Relaxed crystal structures

Ti2ZnB2 (Cmmm), relaxed in PBEsol:
{"group": "Cmmm", "cell": {"a": 3.015, "b": 11.237, "c": 3.223}, "sites": [["Ti", "4i", 0, 0.1413, 0], ["Zn", "2c", 0.5, 0, 0.5], ["B", "4j", 0, 0.2882, 0.5]]}
